Relaxed point defects in LiMg2Al9Te4Sb8 (I222)

Each is one defect in a periodic cell, named by the atoms that it adds and removes. Nearby atoms may have rearranged, and its site needn't be the most stable one. Unless it was free, the lattice is the bulk crystal's, which may come from another functional.

One Te vacancy (Al18Li2Mg4Sb16Te7, charge +2), relaxed in r2SCAN+rVV10:
47
Lattice="-6.1471 -9.432 -3.0931 6.1471 -9.432 -3.0931 0 0 12.3723" pbc="T T T"
Al -3.067 -12.631 -3.151
Al 3.018 -12.547 -3.106
Al -0.321 -15.223 -2.759
Sb -1.539 -11.04 -1.69
Te 4.712 -11.133 -1.553
Sb 1.541 -7.862 -1.595
Sb 1.61 -14.079 -1.445
Sb -1.55 -4.737 -1.442
Al -0.015 -12.484 0.008
Mg 3.122 -9.438 -0.02
Al 0.02 -6.373 -0.01
Mg -2.879 -9.752 0.262
Sb -1.562 -14.122 1.47
Sb 1.552 -4.758 1.466
Te -4.771 -11.186 1.587
Sb 1.52 -10.974 1.584
Sb -1.568 -7.795 1.596
Te 4.69 -7.75 1.587
Al -0.004 -15.551 3.074
Al -3.046 -12.632 3.084
Al 3.028 -12.562 3.078
Al -0.027 -9.425 3.083
Al 3.003 -6.263 3.099
Al -0.016 -3.349 3.066
Al -3.058 -6.28 3.161
Te 4.692 -11.146 4.632
Sb -1.552 -11.02 4.565
Sb 1.547 -7.89 4.579
Te -4.731 -7.732 4.629
Sb 1.518 -14.082 4.678
Sb -1.568 -4.739 4.708
Mg -3.155 -9.45 6.13
Al 0.025 -6.357 6.131
Al 0.018 -12.456 6.188
Mg 3.183 -9.407 6.198
Li 0.004 -0.018 6.219
Sb -1.555 -14.132 7.595
Te -4.69 -11.16 7.699
Sb -1.51 -7.91 7.71
Sb 1.556 -4.78 7.658
Sb 1.546 -10.965 7.764
Te 4.781 -7.731 7.793
Al -2.71 -5.986 8.952
Al 3.023 -6.314 9.24
Al 0.003 -3.329 9.247
Al 0.026 -9.414 9.278
Li 0.009 -0.107 12.326

One Te vacancy (Al18Li2Mg4Sb16Te7, charge -2), relaxed in r2SCAN+rVV10:
47
Lattice="-6.1471 -9.432 -3.0931 6.1471 -9.432 -3.0931 0 0 12.3723" pbc="T T T"
Sb -1.354 -14.323 -4.575
Al 0.31 -16.148 -3.108
Al -2.908 -12.653 -3.115
Al 3.058 -12.629 -3.08
Li -5.712 -9.051 -2.884
Te 4.765 -11.035 -1.619
Sb -1.726 -10.821 -1.562
Sb 1.536 -7.852 -1.61
Sb 1.465 -14.131 -1.545
Sb -1.636 -4.836 -1.538
Mg -3.574 -8.596 -0.487
Al -0.111 -12.46 -0.074
Mg 3.112 -9.444 0.013
Al -0.01 -6.327 -0.007
Te -4.587 -11.01 1.427
Sb -1.575 -14.134 1.479
Sb -1.657 -7.833 1.504
Sb 1.561 -4.715 1.474
Sb 1.488 -11.04 1.58
Te 4.6 -7.795 1.686
Al -3.061 -12.556 3.027
Al -0.093 -9.439 3.032
Al 0.03 -15.528 3.11
Al 2.992 -12.632 3.136
Li -6.106 -9.482 3.093
Al 2.984 -6.275 3.096
Al -3.041 -6.168 3.081
Al 0.041 -3.205 3.081
Sb -1.515 -11.079 4.606
Te 4.685 -11.144 4.648
Sb 1.47 -7.873 4.559
Te -4.661 -7.708 4.633
Sb -1.524 -4.668 4.687
Sb 1.655 -14.259 4.792
Al 0.041 -12.638 6.204
Mg -3.073 -9.452 6.198
Mg 3.102 -9.415 6.199
Al 0.022 -6.319 6.163
Sb -1.485 -7.811 7.724
Sb 1.581 -4.724 7.675
Te -4.665 -11.171 7.775
Sb 1.534 -11.032 7.79
Te 4.768 -7.76 7.785
Al -0.03 -9.436 9.252
Al 3.097 -6.237 9.306
Al -0.032 -3.348 9.315
Al -3.2 -6.74 9.494

One Te vacancy (Al18Li2Mg4Sb16Te7, charge -1, atomic moments summing to 0.4 μB), relaxed in r2SCAN+rVV10:
47
Lattice="-6.1471 -9.432 -3.0931 6.1471 -9.432 -3.0931 0 0 12.3723" pbc="T T T"
Sb -1.395 -14.28 -4.608
Al 0.309 -15.971 -3.19
Al -2.935 -12.645 -3.099
Al 3.054 -12.596 -3.072
Li -5.786 -9.156 -2.919
Te 4.762 -11.058 -1.598
Sb -1.708 -10.835 -1.562
Sb 1.538 -7.853 -1.601
Sb 1.486 -14.116 -1.538
Sb -1.605 -4.807 -1.484
Mg -3.495 -8.697 -0.436
Al -0.113 -12.464 -0.051
Mg 3.12 -9.449 0.015
Al 0.007 -6.343 0.017
Te -4.607 -11.006 1.419
Sb -1.574 -14.142 1.482
Sb -1.64 -7.835 1.533
Sb 1.575 -4.731 1.489
Sb 1.503 -11.053 1.588
Te 4.691 -7.782 1.597
Al -3.07 -12.556 3.014
Al -0.079 -9.454 3.039
Al 0.018 -15.544 3.11
Al 3.008 -12.636 3.144
Al 3.03 -6.298 3.071
Al -3.046 -6.182 3.094
Al 0.041 -3.232 3.092
Sb -1.533 -11.069 4.593
Sb 1.486 -7.884 4.554
Te -4.679 -7.713 4.632
Te 4.685 -11.148 4.651
Sb -1.53 -4.688 4.701
Sb 1.612 -14.232 4.788
Al 0.016 -12.597 6.201
Mg -3.111 -9.466 6.183
Mg 3.107 -9.42 6.205
Al -0.001 -6.342 6.177
Li 0.035 -0.053 6.185
Sb 1.569 -4.736 7.657
Te -4.674 -11.193 7.764
Sb 1.525 -11.022 7.788
Sb -1.536 -7.853 7.762
Te 4.762 -7.763 7.791
Al -0.019 -9.439 9.273
Al 3.079 -6.245 9.293
Al -0.03 -3.356 9.292
Al -3.145 -6.561 9.478

One Sb vacancy (Al18Li2Mg4Sb15Te8, charge +3), relaxed in r2SCAN+rVV10:
47
Lattice="-6.1471 -9.432 -3.0931 6.1471 -9.432 -3.0931 0 0 12.3723" pbc="T T T"
Al -0.047 -15.563 -3.099
Al -3.01 -12.564 -3.141
Al 3.07 -12.502 -3.072
Sb 1.602 -7.912 -1.653
Sb 1.534 -14.081 -1.57
Te 4.718 -11.074 -1.556
Sb -1.464 -11.018 -1.601
Te -4.652 -7.682 -1.503
Sb -1.594 -4.678 -1.509
Al 0.376 -5.995 -0.408
Mg -3.349 -9.694 -0.219
Al -0.035 -12.568 0.02
Mg 3.166 -9.4 0.038
Sb -1.569 -14.175 1.48
Sb 1.59 -11.09 1.53
Sb 1.594 -4.695 1.516
Te -4.732 -11.162 1.595
Te 4.739 -7.743 1.574
Al -3.048 -12.666 3.047
Al 3.068 -6.297 3.032
Li 6.133 -9.449 3.092
Al -0.04 -3.278 3.058
Al -0.054 -15.554 3.163
Al 3.064 -12.614 3.153
Al 0.286 -9.833 3.381
Al -3.444 -5.883 3.481
Sb 1.454 -7.805 4.501
Sb -1.625 -11.074 4.615
Te 4.687 -11.1 4.628
Sb 1.545 -14.122 4.719
Te -4.764 -7.754 4.68
Sb -1.487 -4.744 4.741
Mg 3.078 -9.395 6.14
Al 0.002 -12.533 6.214
Mg -3.121 -9.422 6.219
Al -0.012 -6.406 6.24
Sb -1.567 -14.134 7.658
Te -4.704 -11.125 7.737
Te 4.686 -7.773 7.746
Sb 1.536 -4.756 7.657
Sb 1.536 -10.991 7.758
Sb -1.564 -7.858 7.808
Al 0.002 -9.427 9.237
Al 3.067 -6.261 9.214
Al 0.008 -3.267 9.242
Li -6.085 -9.391 9.288
Al -3.028 -6.252 9.284

One Sb vacancy (Al18Li2Mg4Sb15Te8, charge -3), relaxed in r2SCAN+rVV10:
47
Lattice="-6.1471 -9.432 -3.0931 6.1471 -9.432 -3.0931 0 0 12.3723" pbc="T T T"
Sb -1.387 -14.244 -4.589
Al -2.92 -12.666 -3.087
Al 0.748 -15.292 -2.784
Al 2.223 -12.909 -2.706
Te 4.5 -11.249 -1.593
Te -4.637 -7.807 -1.583
Sb 1.514 -7.845 -1.587
Sb -1.335 -11.177 -1.53
Sb -1.75 -4.678 -1.325
Al 0.744 -12.768 -0.34
Mg -2.953 -9.475 -0.053
Mg 3.231 -9.346 0.039
Al -0.079 -6.341 -0.002
Li -0.059 -0.089 0.064
Sb -1.356 -14.054 1.332
Te -4.696 -11.142 1.481
Te 4.858 -7.586 1.506
Sb 1.545 -4.747 1.479
Sb 1.562 -10.958 1.581
Sb -1.693 -7.697 1.649
Al -3.719 -5.907 2.736
Al -2.975 -12.602 2.972
Al -0.066 -9.348 3.023
Al 3.136 -6.242 3.048
Al -0.028 -15.569 3.085
Al 3.04 -12.595 3.08
Li 6.119 -9.427 3.072
Al -0.099 -3.312 3.052
Sb -1.562 -10.986 4.549
Sb 1.556 -7.83 4.552
Sb -1.719 -4.804 4.569
Sb 1.535 -14.117 4.705
Te 4.705 -11.158 4.66
Te -4.748 -7.748 4.664
Al -0.044 -6.294 6.1
Al -0.067 -12.521 6.193
Mg 3.087 -9.454 6.197
Mg -3.145 -9.418 6.186
Sb 1.557 -4.725 7.653
Te -4.656 -11.175 7.775
Sb 1.51 -11.048 7.789
Sb -1.532 -7.813 7.759
Te 4.663 -7.737 7.764
Al -0.027 -9.445 9.257
Al -3.027 -6.262 9.316
Al 3.061 -6.213 9.328
Al -0.06 -3.353 9.37

One Sb vacancy (Al18Li2Mg4Sb15Te8, charge -1), relaxed in r2SCAN+rVV10:
47
Lattice="-6.1471 -9.432 -3.0931 6.1471 -9.432 -3.0931 0 0 12.3723" pbc="T T T"
Al 0.463 -15.189 -3.272
Al 2.424 -13.214 -3.171
Al -2.936 -12.623 -3.053
Li 5.955 -9.644 -2.969
Al 0.031 -9.533 -3.039
Te -1.177 -16.888 -1.687
Te 4.316 -11.488 -1.612
Te -4.635 -7.832 -1.627
Sb 1.531 -7.874 -1.547
Sb -1.623 -4.783 -1.504
Sb -1.236 -11.286 -1.435
Li 0.035 -18.756 -0.064
Mg -2.919 -9.469 -0.022
Mg 3.285 -9.378 0.015
Al -0.056 -6.345 0.015
Al 0.575 -12.938 0.076
Te -4.718 -11.099 1.439
Sb -1.477 -14.121 1.48
Sb 1.554 -4.744 1.475
Sb 1.568 -10.905 1.62
Sb -1.803 -7.548 1.665
Al -3.057 -12.565 2.988
Al -0.145 -9.258 3.024
Al 3.149 -6.247 3.008
Al -3.505 -5.654 3.14
Al -0.086 -3.331 3.053
Al -0.045 -15.579 3.171
Al 3.06 -12.502 3.181
Sb -1.612 -10.942 4.502
Sb 1.587 -7.846 4.523
Sb 1.549 -14.103 4.719
Te 4.766 -11.049 4.678
Te -4.721 -7.631 4.66
Sb -1.574 -4.703 4.777
Al -0.086 -12.46 6.104
Mg 3.082 -9.458 6.218
Mg -3.169 -9.403 6.173
Al 0.022 -6.373 6.162
Sb -1.538 -14.12 7.618
Sb 1.548 -4.72 7.654
Te -4.673 -11.137 7.814
Sb 1.51 -11.111 7.78
Sb -1.467 -7.939 7.763
Te 4.661 -7.782 7.811
Al -3.002 -6.343 9.216
Al 3.001 -6.266 9.283
Al -0.007 -3.289 9.325

One Sb vacancy (Al18Li2Mg4Sb15Te8, charge -2, atomic moments summing to 0.4 μB), loosely relaxed in r2SCAN+rVV10:
47
Lattice="-6.1471 -9.432 -3.0931 6.1471 -9.432 -3.0931 0 0 12.3723" pbc="T T T"
Al 0.242 -15.313 -3.226
Al -3.023 -12.606 -3.146
Li 5.996 -9.567 -3.05
Al 1.915 -13.586 -2.196
Te -4.714 -7.788 -1.678
Sb -1.534 -11.022 -1.598
Sb 1.573 -7.887 -1.635
Te 4.541 -11.315 -1.541
Sb -1.745 -4.726 -1.309
Al 0.272 -12.515 -0.207
Al 0.019 -6.328 -0.084
Li 0.007 -18.767 0.029
Mg 3.292 -9.378 -0.015
Mg -3.085 -9.348 -0.019
Sb -1.429 -14.047 1.384
Te 4.859 -7.564 1.472
Sb 1.57 -4.734 1.483
Te -4.645 -11.06 1.57
Sb 1.586 -10.928 1.563
Sb -1.526 -7.739 1.583
Al -3.036 -5.803 2.781
Al 0.046 -15.533 3.033
Al -2.971 -12.566 3.045
Al 3.131 -6.249 3.047
Al 3.047 -12.57 3.092
Al 0.001 -9.359 3.07
Al 0.028 -3.208 3.079
Te -4.592 -7.523 4.474
Sb -1.497 -10.974 4.588
Sb 1.641 -7.897 4.61
Sb 1.578 -14.121 4.705
Te 4.676 -11.106 4.685
Sb -1.501 -4.684 4.686
Mg -3.162 -9.35 6.093
Al 0.024 -6.355 6.124
Al 0.023 -12.492 6.225
Mg 2.991 -9.63 6.384
Sb -1.601 -14.139 7.577
Sb 1.523 -4.705 7.637
Te -4.72 -11.123 7.696
Sb -1.492 -7.874 7.731
Te 4.692 -7.749 7.659
Sb 1.589 -11.372 8.113
Al 0.028 -9.5 9.233
Al 3.015 -6.281 9.185
Al -2.963 -6.288 9.292
Al -0.118 -3.369 9.366

One Sb vacancy (Al18Li2Mg4Sb15Te8, charge -4, atomic moments summing to 0.4 μB), relaxed in r2SCAN+rVV10:
47
Lattice="-6.1471 -9.432 -3.0931 6.1471 -9.432 -3.0931 0 0 12.3723" pbc="T T T"
Sb -1.401 -14.235 -4.582
Al -2.943 -12.643 -3.112
Al 0.655 -15.144 -2.615
Al 2.374 -13.003 -2.597
Te 4.587 -11.195 -1.578
Sb 1.534 -7.862 -1.6
Sb -1.386 -11.148 -1.546
Te -4.67 -7.721 -1.52
Sb -1.691 -4.676 -1.352
Al 0.615 -12.895 -0.443
Mg -2.973 -9.419 -0.067
Al -0.053 -6.356 -0.018
Mg 3.189 -9.4 0.058
Li 0.001 -0.034 0.079
Sb -1.411 -14.08 1.359
Te -4.669 -11.116 1.505
Sb 1.494 -11.052 1.52
Te 4.776 -7.635 1.538
Sb 1.555 -4.746 1.48
Sb -1.659 -7.695 1.645
Al -3.652 -5.726 2.567
Al -2.977 -12.614 2.995
Al 3.024 -12.607 3.05
Al -0.06 -9.394 2.986
Al -0.016 -15.585 3.067
Li 6.123 -9.409 3.1
Al 3.096 -6.275 3.078
Al -0.06 -3.288 3.068
Sb -1.702 -4.79 4.549
Te 4.682 -11.157 4.646
Sb -1.546 -11.002 4.565
Sb 1.522 -7.87 4.561
Te -4.707 -7.694 4.619
Sb 1.541 -14.13 4.702
Mg -3.157 -9.394 6.149
Al -0.066 -6.304 6.092
Al -0.033 -12.526 6.223
Mg 3.063 -9.474 6.223
Sb 1.551 -4.741 7.642
Te -4.672 -11.156 7.742
Sb -1.54 -7.831 7.767
Te 4.671 -7.743 7.759
Sb 1.565 -11.105 7.852
Al -0.01 -9.47 9.248
Al -3.026 -6.267 9.341
Al 3.069 -6.21 9.326
Al -0.053 -3.356 9.336

One Mg vacancy (Al18Li2Mg3Sb16Te8, charge -2), loosely relaxed in r2SCAN+rVV10:
47
Lattice="-6.1471 -9.432 -3.0931 6.1471 -9.432 -3.0931 0 0 12.3723" pbc="T T T"
Al 0.076 -15.585 -3.156
Al 3.04 -12.609 -3.075
Al -2.964 -12.555 -3.034
Al -0.06 -9.49 -3.03
Li -6.056 -9.377 -3.007
Sb 1.532 -7.86 -1.602
Sb 1.536 -14.106 -1.471
Te 4.716 -11.145 -1.547
Sb -1.54 -4.748 -1.478
Sb -1.719 -10.832 -1.434
Te -4.537 -7.798 -1.399
Al -0.063 -12.447 -0.068
Mg 3.127 -9.439 0.002
Al -0.049 -6.421 0.054
Te -4.565 -11.073 1.41
Sb -1.727 -8.02 1.415
Sb -1.55 -14.116 1.474
Te 4.726 -7.727 1.543
Sb 1.544 -4.755 1.465
Sb 1.51 -11.006 1.596
Al -3.084 -12.558 3.012
Li -6.07 -9.492 3.022
Al -0.074 -9.369 3.018
Al -2.976 -6.309 3.021
Al 0.006 -15.553 3.078
Al 3.018 -12.618 3.082
Al 3.046 -6.259 3.062
Al 0.07 -3.288 3.147
Te 4.697 -11.138 4.613
Sb -1.547 -11.009 4.557
Sb 1.52 -7.855 4.559
Te -4.689 -7.726 4.622
Sb 1.557 -14.139 4.716
Sb -1.554 -4.755 4.678
Al -0.013 -12.511 6.167
Mg -3.106 -9.428 6.188
Mg 3.099 -9.432 6.18
Al -0.006 -6.353 6.19
Sb -1.546 -14.116 7.684
Te -4.684 -11.136 7.748
Sb 1.561 -4.728 7.655
Sb 1.515 -11.011 7.796
Sb -1.538 -7.845 7.809
Te 4.712 -7.74 7.752
Al 3.033 -6.254 9.276
Al 0.008 -3.307 9.286
Al -3.078 -6.306 9.355

One Mg vacancy (Al18Li2Mg3Sb16Te8, charge -1, atomic moments summing to 0.5 μB), loosely relaxed in r2SCAN+rVV10:
47
Lattice="-6.1471 -9.432 -3.0931 6.1471 -9.432 -3.0931 0 0 12.3723" pbc="T T T"
Al 0.053 -15.587 -3.148
Al 3.035 -12.588 -3.059
Al -0.042 -9.346 -3.051
Al -3.06 -12.57 -3.038
Li -6.052 -9.352 -2.984
Sb 1.56 -7.818 -1.591
Sb 1.53 -14.11 -1.48
Te 4.72 -11.14 -1.549
Sb -1.579 -10.923 -1.486
Sb -1.555 -4.722 -1.475
Te -4.525 -7.783 -1.378
Al -0.006 -12.5 0.044
Mg 3.133 -9.441 -0.003
Al -0.055 -6.402 0.026
Te -4.488 -11.098 1.302
Sb -1.682 -8.047 1.384
Sb -1.554 -14.15 1.497
Te 4.728 -7.74 1.546
Sb 1.523 -4.782 1.484
Sb 1.545 -11.001 1.625
Al -3.08 -12.562 3.005
Li -6.025 -9.532 2.969
Al -0.059 -9.382 3.031
Al -3.014 -6.347 2.999
Al 0.009 -15.578 3.093
Al 3.022 -12.643 3.097
Al 3.053 -6.282 3.062
Al 0.041 -3.306 3.141
Sb -1.558 -11.004 4.548
Te 4.692 -11.136 4.604
Sb 1.513 -7.855 4.57
Te -4.698 -7.75 4.613
Sb 1.536 -14.135 4.73
Sb -1.579 -4.787 4.659
Al -0.033 -12.491 6.166
Mg -3.107 -9.432 6.184
Mg 3.086 -9.429 6.198
Al -0.009 -6.341 6.182
Sb 1.548 -4.711 7.648
Sb -1.549 -14.088 7.702
Te -4.704 -11.113 7.751
Sb 1.467 -11.004 7.834
Sb -1.575 -7.805 7.795
Te 4.706 -7.742 7.77
Al 3.041 -6.217 9.264
Al -0.002 -3.295 9.285
Al -3.095 -6.278 9.369

One Al vacancy (Al17Li2Mg4Sb16Te8, charge -3), loosely relaxed in r2SCAN+rVV10:
47
Lattice="-6.1471 -9.432 -3.0931 6.1471 -9.432 -3.0931 0 0 12.3723" pbc="T T T"
Al -0.002 -15.541 -3.092
Al -3.034 -12.591 -3.135
Al 3.009 -12.59 -3.087
Sb -1.544 -11.027 -1.587
Sb 1.505 -7.849 -1.604
Te -4.682 -7.7 -1.557
Sb 1.559 -14.12 -1.463
Te 4.685 -11.13 -1.547
Sb -1.554 -4.719 -1.494
Mg -3.119 -9.416 -0.003
Mg 3.093 -9.416 0.012
Al -0.004 -6.341 -0.005
Al -0.08 -12.589 0.074
Te -4.69 -11.151 1.537
Sb 1.564 -4.74 1.48
Sb 1.544 -11.033 1.597
Sb -1.518 -7.843 1.597
Te 4.694 -7.723 1.556
Sb -1.357 -14.298 1.66
Al -2.938 -12.67 2.993
Li -6.075 -9.404 3.113
Al 0.021 -9.442 3.1
Al -3.074 -6.345 3.147
Al -0.01 -3.321 3.097
Al 2.967 -12.661 3.201
Al 3.115 -6.151 3.161
Sb 1.377 -14.288 4.524
Te 4.672 -11.103 4.64
Sb -1.524 -11.033 4.59
Sb 1.564 -7.835 4.58
Te -4.723 -7.681 4.618
Sb -1.578 -4.739 4.709
Al 0.08 -12.6 6.102
Mg -3.131 -9.347 6.052
Al 0.01 -6.343 6.187
Mg 3.153 -9.355 6.292
Sb -1.563 -14.131 7.643
Te -4.678 -11.089 7.708
Te 4.714 -7.681 7.748
Sb 1.583 -4.73 7.669
Sb 1.501 -11.021 7.756
Sb -1.564 -7.831 7.783
Al 3.07 -6.349 9.223
Al -3.094 -6.138 9.201
Al -0.029 -9.438 9.266
Li 6.088 -9.383 9.258
Al 0.01 -3.277 9.255

One Al vacancy (Al17Li2Mg4Sb16Te8, charge -2, atomic moments summing to 0.5 μB), relaxed in r2SCAN+rVV10:
47
Lattice="-6.1471 -9.432 -3.0931 6.1471 -9.432 -3.0931 0 0 12.3723" pbc="T T T"
Al -0.003 -15.552 -3.091
Al -3.031 -12.582 -3.142
Al 3.01 -12.588 -3.079
Sb -1.536 -11.025 -1.596
Sb 1.513 -7.849 -1.591
Te -4.689 -7.709 -1.556
Sb 1.549 -14.122 -1.462
Te 4.674 -11.132 -1.534
Sb -1.562 -4.719 -1.497
Mg -3.121 -9.413 -0.01
Mg 3.086 -9.423 0.028
Al -0.002 -6.322 -0.008
Al -0.096 -12.589 0.063
Te -4.668 -11.162 1.535
Sb 1.571 -4.737 1.48
Sb 1.502 -11.054 1.619
Sb -1.53 -7.828 1.583
Te 4.69 -7.736 1.556
Sb -1.345 -14.338 1.663
Al -2.927 -12.678 2.986
Li -6.076 -9.426 3.105
Al 0.017 -9.384 3.096
Al -3.079 -6.325 3.15
Al 3.123 -6.162 3.143
Al -0.005 -3.319 3.1
Al 2.958 -12.661 3.203
Sb 1.365 -14.323 4.514
Te 4.658 -11.113 4.642
Sb -1.501 -11.043 4.565
Sb 1.563 -7.822 4.592
Te -4.718 -7.697 4.606
Sb -1.578 -4.738 4.714
Al 0.101 -12.592 6.096
Mg -3.119 -9.344 6.057
Al 0.007 -6.333 6.194
Mg 3.153 -9.352 6.28
Sb -1.55 -14.125 7.646
Te -4.669 -11.088 7.699
Te 4.712 -7.677 7.75
Sb 1.583 -4.729 7.674
Sb 1.5 -11.019 7.771
Sb -1.564 -7.824 7.785
Al 3.081 -6.325 9.227
Al -3.108 -6.15 9.218
Al -0.024 -9.41 9.266
Li 6.089 -9.391 9.258
Al 0.007 -3.274 9.259

One interstitial Te atom (Al18Li2Mg4Sb16Te9, charge -2), relaxed in r2SCAN+rVV10:
49
Lattice="-6.1471 -9.432 -3.0931 6.1471 -9.432 -3.0931 0 0 12.3723" pbc="T T T"
Sb -1.51 -14.258 -4.65
Al 2.875 -12.913 -3.205
Te -0.038 -18.579 -3.111
Al -0.092 -15.941 -3.056
Al -3.002 -12.66 -3.104
Al 0.038 -9.503 -3.072
Li -6.075 -9.403 -2.764
Te -4.303 -7.339 -1.91
Te 4.342 -11.388 -1.733
Sb -1.586 -11.012 -1.568
Sb 1.395 -14.325 -1.525
Sb 1.58 -7.936 -1.548
Mg -3.343 -9.365 -0.119
Al -0.009 -12.559 -0.022
Al 0.01 -6.389 -0.009
Mg 3.3 -9.35 0.104
Sb 1.524 -10.939 1.502
Sb -1.611 -7.893 1.545
Sb 1.423 -4.639 1.486
Sb -1.484 -14.114 1.622
Te -4.477 -11.419 1.683
Te 4.252 -7.394 1.953
Li 6.079 -9.389 2.754
Al 3.028 -12.501 3.014
Al 0.07 -15.659 3.094
Al -0.021 -9.42 3.074
Al -3.049 -6.274 3.094
Al -0.109 -3.178 3.052
Al -2.899 -12.708 3.283
Al 2.756 -5.941 3.356
Sb 1.611 -14.062 4.58
Te 4.742 -11.075 4.571
Te -4.701 -7.83 4.57
Sb 1.472 -7.83 4.646
Sb -1.483 -11 4.68
Sb -1.568 -4.715 4.682
Al 0.017 -12.612 6.2
Mg -3.1 -9.404 6.208
Mg 3.134 -9.434 6.184
Al 0.003 -6.312 6.194
Sb -1.412 -7.89 7.723
Sb 1.546 -11.092 7.757
Te -4.643 -11.05 7.828
Te 4.753 -7.798 7.798
Sb 1.569 -4.774 7.765
Al -2.722 -6.048 8.999
Al 3.042 -6.335 9.309
Al 0.092 -3.175 9.299
Sb -1.412 -4.701 10.81

One interstitial Te atom (Al18Li2Mg4Sb16Te9, charge -1, atomic moments summing to 0.6 μB), loosely relaxed in r2SCAN+rVV10:
49
Lattice="-6.1471 -9.432 -3.0931 6.1471 -9.432 -3.0931 0 0 12.3723" pbc="T T T"
Al 2.921 -12.859 -3.171
Te -0.025 -18.324 -3.121
Al -3.013 -12.645 -3.104
Al 0.046 -9.514 -3.075
Al -0.111 -15.754 -3.013
Li -6.083 -9.389 -2.865
Te -4.3 -7.38 -1.903
Te 4.455 -11.353 -1.694
Sb -1.578 -11.015 -1.575
Sb 1.574 -7.928 -1.572
Sb -1.448 -4.74 -1.55
Sb 1.446 -14.259 -1.477
Mg -3.271 -9.358 -0.092
Al -0.015 -12.536 -0.004
Al 0.004 -6.414 -0.017
Mg 3.265 -9.36 0.063
Sb 1.528 -10.939 1.521
Sb 1.461 -4.702 1.467
Sb -1.51 -14.122 1.588
Te -4.545 -11.383 1.608
Sb -1.594 -7.887 1.574
Te 4.281 -7.469 1.985
Li 6.117 -9.407 2.85
Al 3.025 -12.512 3.028
Al 0.048 -15.644 3.09
Al -0.027 -9.434 3.086
Al -3.05 -6.291 3.117
Al -0.089 -3.287 3.051
Al -2.949 -12.692 3.224
Al 2.728 -5.999 3.38
Sb 1.601 -14.079 4.591
Te 4.738 -11.095 4.583
Te -4.707 -7.823 4.588
Sb -1.501 -11.029 4.651
Sb 1.459 -7.868 4.676
Sb -1.58 -4.74 4.702
Al 0.024 -12.598 6.196
Mg -3.113 -9.437 6.189
Mg 3.148 -9.449 6.197
Al -0.001 -6.319 6.204
Sb -1.538 -14.218 7.695
Sb -1.41 -7.934 7.702
Sb 1.559 -4.767 7.748
Te -4.66 -11.076 7.81
Sb 1.558 -11.094 7.766
Te 4.746 -7.784 7.789
Al -2.708 -6.085 8.951
Al 3.035 -6.326 9.29
Al 0.065 -3.211 9.3

One interstitial Te atom (Al18Li2Mg4Sb16Te9, charge -3, atomic moments summing to 0.4 μB), relaxed in r2SCAN+rVV10:
49
Lattice="-6.1471 -9.432 -3.0931 6.1471 -9.432 -3.0931 0 0 12.3723" pbc="T T T"
Sb -1.498 -14.266 -4.627
Al 2.768 -12.941 -3.289
Al -3.005 -12.662 -3.102
Al 0.019 -9.478 -3.078
Al -0.104 -16.045 -3.044
Te 4.198 -11.394 -1.892
Te -4.33 -7.46 -1.886
Sb -1.586 -11.004 -1.566
Sb 1.364 -14.344 -1.542
Sb 1.552 -7.91 -1.53
Li -0.002 -18.852 -0.3
Al 0.005 -12.56 -0.029
Mg -3.327 -9.426 -0.011
Mg 3.277 -9.42 0.022
Te 6.089 -9.419 0
Al 0.017 -6.318 0.026
Li -0.006 -0.028 0.308
Sb 1.529 -10.946 1.52
Sb 1.374 -4.522 1.532
Sb -1.465 -14.137 1.602
Sb -1.588 -7.857 1.559
Te -4.321 -11.395 1.868
Te 4.227 -7.474 1.928
Al 3.037 -12.52 3.022
Al -0.111 -2.835 3.038
Al 0.083 -15.667 3.083
Al 0.007 -9.393 3.081
Al -3.003 -6.197 3.088
Al 2.767 -5.924 3.295
Al -2.781 -12.73 3.355
Sb 1.613 -14.085 4.6
Te 4.731 -11.069 4.585
Te -4.65 -7.8 4.567
Sb 1.487 -7.784 4.641
Sb -1.499 -4.6 4.624
Sb -1.409 -10.99 4.711
Al 0.01 -12.625 6.205
Mg -3.088 -9.423 6.193
Mg 3.114 -9.422 6.184
Al -0.004 -6.248 6.162
Sb 1.49 -11.075 7.72
Sb -1.409 -7.869 7.684
Te -4.655 -11.05 7.807
Te 4.746 -7.79 7.795
Sb 1.594 -4.77 7.772
Al -2.766 -6.126 9.027
Al 3.038 -6.331 9.334
Al 0.077 -3.192 9.292
Sb -1.456 -4.719 10.789

One interstitial Sb atom (Al18Li2Mg4Sb17Te8, charge +1), relaxed in r2SCAN+rVV10:
49
Lattice="-6.1471 -9.432 -3.0931 6.1471 -9.432 -3.0931 0 0 12.3723" pbc="T T T"
Al -3.007 -12.465 -3.072
Al 0.116 -9.386 -3.071
Al -0.085 -15.545 -3.032
Al 3.039 -12.587 -2.979
Sb 1.98 -7.913 -1.822
Te -4.968 -7.726 -1.596
Sb 1.501 -14.113 -1.457
Te 4.706 -11.188 -1.458
Sb -1.495 -10.871 -1.5
Sb -1.496 -4.669 -1.417
Sb -1.413 -7.599 -0.537
Al 0.713 -6.171 -0.328
Al -0.006 -12.481 0.047
Mg -3.576 -9.606 -0.035
Mg 3.194 -9.447 0.114
Sb -1.518 -14.085 1.536
Te -4.853 -11.354 1.6
Sb 1.515 -10.984 1.646
Sb 1.695 -4.681 1.579
Te 4.74 -7.749 1.67
Sb -2.178 -8.319 2.053
Al 0.06 -15.472 3.147
Al -3.017 -12.593 3.117
Li -6.069 -9.487 3.136
Al -0.111 -3.488 3.113
Al 3.016 -12.582 3.176
Al -0.05 -9.477 3.168
Al -3.239 -6.256 3.248
Al 3.103 -6.277 3.175
Sb 1.468 -7.822 4.576
Te 4.703 -11.13 4.674
Sb -1.541 -11.045 4.699
Sb 1.606 -14.125 4.814
Te -4.79 -7.753 4.764
Sb -1.657 -4.817 4.774
Mg 3.086 -9.4 6.153
Al -0.029 -6.361 6.235
Al 0.053 -12.516 6.259
Mg -3.101 -9.399 6.26
Te 4.754 -7.705 7.605
Sb -1.554 -14.048 7.735
Sb 1.579 -4.759 7.665
Te -4.731 -11.094 7.787
Sb 1.601 -11.011 7.817
Sb -1.517 -7.841 7.888
Al 3.259 -6.185 9.128
Li 5.954 -9.469 9.238
Al 0.079 -3.288 9.256
Al -3.034 -6.319 9.455
